Relaxed structures: R-3m As(0001) on Im-3m W(100)

7 cells of As(0001) on 8 of W(100), with [10-10] along [001]; the film is strained by −3.1% and −4.1% in the plane and +7.8% along its normal. The learned potential PET-MAD placed the film on the substrate, for up to three pairs of terminations. DFT then relaxed up to 6 Å on each side of the interface, with the rest of the substrate held and the rest of the film rigid, and the same atoms of each slab alone.

The interface (As56W64), relaxed in r2SCAN+rVV10:
120
Lattice="-6.3177 0 0 -3.1589 -12.6354 0 0 0 40.32" pbc="T T F"
W -7.891 -11.056 6.914
W -4.732 -11.056 6.914
W -7.891 -7.898 6.914
W -4.732 -7.898 6.914
W -4.732 -4.739 6.914
W -1.573 -4.739 6.914
W -4.732 -1.58 6.914
W -1.573 -1.58 6.914
W -6.315 -9.476 8.309
W -3.156 -9.476 8.309
W -6.315 -6.317 8.309
W -3.156 -6.317 8.309
W -6.315 -3.158 8.309
W -3.156 -3.158 8.309
W -6.315 0.001 8.309
W -3.156 0.001 8.309
W -7.897 -11.056 9.959
W -4.738 -11.056 9.959
W -7.897 -7.897 9.959
W -4.738 -7.897 9.959
W -4.738 -4.738 9.959
W -1.579 -4.738 9.959
W -4.738 -1.579 9.959
W -1.579 -1.579 9.959
W -6.318 -9.477 11.503
W -3.159 -9.477 11.503
W -6.318 -6.318 11.503
W -3.159 -6.318 11.503
W -6.318 -3.159 11.503
W -3.159 -3.159 11.503
W -3.159 0 11.503
W 0 0 11.503
W -7.901 -11.056 13.107
W -4.74 -11.056 13.106
W -7.899 -7.903 13.104
W -4.74 -7.903 13.098
W -4.738 -4.736 13.091
W -1.579 -4.74 13.091
W -4.741 -1.573 13.104
W -1.583 -1.574 13.098
W -6.321 -6.315 14.634
W -3.15 -6.32 14.641
W -6.309 -3.158 14.641
W -3.164 -3.16 14.633
W -9.472 -12.633 14.677
W -6.334 -9.476 14.666
W -3.152 -9.479 14.677
W -3.177 0.001 14.666
W -4.751 -11.056 16.24
W -4.722 -7.905 16.226
W -4.737 -4.772 16.244
W -1.577 -4.704 16.242
W -1.563 -1.572 16.227
W -7.922 -11.057 16.297
W -7.916 -7.876 16.285
W -4.759 -1.601 16.285
W -6.346 -6.287 17.71
W -3.193 -3.188 17.709
W -6.376 -9.414 17.818
W -3.076 -6.23 17.838
W -6.25 -3.242 17.837
W -3.218 -0.063 17.819
W -3.159 -12.611 17.916
W -3.156 -9.504 17.917
As -4.858 -11.056 18.945
As -4.722 -7.747 18.96
As -1.57 -1.728 18.966
As -6.766 -5.702 20.146
As -3.609 -3.78 20.144
As -6.893 -9.29 20.383
As -3.739 -0.187 20.381
As -2.823 -6.013 20.58
As -5.985 -3.466 20.575
As -9.195 -12.334 20.681
As -2.873 -9.783 20.678
As -5.651 -11.058 21.575
As -5.694 -7.463 21.573
As -2.538 -2.015 21.567
As -7.749 -11.06 23.744
As -7.732 -7.448 23.719
As -4.576 -2.037 23.721
As -4.614 -9.252 23.781
As -4.619 -5.645 23.774
As -1.46 -3.842 23.775
As -1.455 -0.235 23.78
As -3.556 -11.06 25.095
As -6.715 -9.255 25.095
As -3.556 -7.45 25.095
As -6.715 -5.645 25.095
As -3.556 -3.84 25.095
As -6.715 -2.035 25.095
As -3.556 -0.23 25.095
As -5.664 -11.06 27.621
As -2.505 -9.255 27.621
As -5.664 -7.45 27.621
As -2.505 -5.645 27.621
As -5.664 -3.84 27.621
As -2.505 -2.035 27.621
As -5.664 -0.23 27.621
As -7.765 -11.059 28.955
As -4.606 -9.254 28.955
As -7.765 -7.448 28.955
As -4.606 -5.644 28.955
As -1.447 -3.838 28.955
As -4.606 -2.033 28.955
As -1.447 -0.228 28.955
As -3.532 -11.058 32.032
As -6.691 -9.253 32.032
As -3.532 -7.448 32.032
As -6.691 -5.643 32.032
As -3.532 -3.838 32.032
As -6.691 -2.033 32.032
As -3.532 -0.228 32.032
As -5.634 -11.057 33.382
As -2.475 -9.252 33.382
As -5.634 -7.446 33.382
As -2.475 -5.641 33.382
As -5.634 -3.836 33.382
As -2.475 -2.031 33.382
As -5.634 -0.226 33.382

The strained slab of R-3m As(0001) alone (As56), relaxed in r2SCAN+rVV10:
56
Lattice="-6.3177 0 0 -3.1589 -12.6354 0 0 0 28" pbc="T T F"
As -3.704 -11.038 6.972
As -6.863 -9.236 6.973
As -3.708 -7.429 6.976
As -6.863 -5.624 6.975
As -3.702 -3.82 6.975
As -0.546 -2.015 6.976
As -3.704 -0.209 6.973
As -5.802 -11.041 8.322
As -2.647 -9.235 8.324
As -5.807 -7.43 8.326
As -2.646 -5.626 8.325
As -5.803 -3.821 8.326
As -2.645 -2.014 8.325
As -5.805 -0.208 8.323
As -7.896 -11.049 11.406
As -4.736 -9.243 11.406
As -7.896 -7.439 11.406
As -4.737 -5.633 11.406
As -1.578 -3.829 11.406
As -4.737 -2.024 11.407
As -1.578 -0.219 11.407
As -3.679 -11.05 12.741
As -6.838 -9.245 12.741
As -3.679 -7.44 12.741
As -6.838 -5.635 12.741
As -3.679 -3.829 12.741
As -0.52 -2.024 12.741
As -3.679 -0.219 12.741
As -5.787 -11.05 15.267
As -2.628 -9.245 15.267
As -5.787 -7.44 15.267
As -2.628 -5.635 15.267
As -5.787 -3.829 15.267
As -2.628 -2.024 15.267
As -5.787 -0.219 15.267
As -7.888 -11.048 16.601
As -4.729 -9.243 16.601
As -7.888 -7.438 16.601
As -4.729 -5.633 16.601
As -1.57 -3.828 16.601
As -4.729 -2.023 16.601
As -1.57 -0.218 16.601
As -3.656 -11.048 19.678
As -6.814 -9.243 19.678
As -3.656 -7.438 19.678
As -6.814 -5.633 19.678
As -3.656 -3.828 19.678
As -6.814 -2.023 19.678
As -3.656 -0.218 19.678
As -5.757 -11.046 21.027
As -2.599 -9.241 21.027
As -5.757 -7.436 21.027
As -2.599 -5.631 21.027
As -5.757 -3.826 21.027
As -2.599 -2.021 21.027
As -5.757 -0.216 21.027
